Relaxed structures from a DFT study of the aqueous oxidation of the Ga-Sb bond of Ga(OH)2(H2O)-SbH2 (a cluster model of GaSb) by Br2; 3 further explicit waters

They can include metastable forms and fragments. Learned potentials proposed many of the starting structures.

The products' complex (2 Br, 1 Ga, 12 H, 6 O and 1 Sb atoms, singlet), relaxed in B3LYP-D4 in a continuum of water:
22
pbc="F F F"
O 0.918 -1.984 -1.362
Ga 1.47 -0.42 -0.551
O 0.356 1.056 -0.939
O 1.193 -0.723 1.271
Sb 0.561 3.019 0.555
Br 3.72 0.129 -1.057
Br 0.672 5.547 1.67
O -2.165 0.454 -0.078
O -1.23 -1.371 1.483
O -1.09 -3.29 -0.211
H 0.97 -1.958 -2.329
H 0.403 1.346 -1.864
H -0.218 -1.088 1.49
H 1.404 0.062 1.801
H 1.651 3.56 -0.654
H -0.795 3.536 -0.36
H -2.508 1.251 0.357
H -1.296 0.725 -0.47
H -1.245 -2.203 0.878
H -1.688 -0.638 0.934
H -0.758 -4.128 0.144
H -0.324 -2.882 -0.709

The reactants' complex (2 Br, 1 Ga, 12 H, 6 O and 1 Sb atoms, singlet), relaxed in B3LYP-D4 in a continuum of water:
22
pbc="F F F"
O -1.246 -0.327 0.297
Ga 0.573 -0.22 0.796
O 0.793 -0.522 2.607
O 0.692 1.769 0.594
Sb 2.315 -1.258 -0.904
Br 0.849 -3.938 0.386
Br -0.409 -5.714 1.884
O -1.928 2.202 1.046
O 0.876 2.109 -1.998
O -1.124 0.294 -2.344
H -1.661 -1.168 0.542
H 0 -0.258 3.098
H -0.2 2.141 0.844
H 0.811 1.999 -0.384
H 3.472 -1.558 0.327
H 1.67 -3.011 -0.823
H -2.212 2.277 1.97
H -1.946 1.233 0.844
H 0.582 2.972 -2.329
H 0.147 1.474 -2.226
H -0.822 -0.491 -2.826
H -1.231 -0.006 -1.403
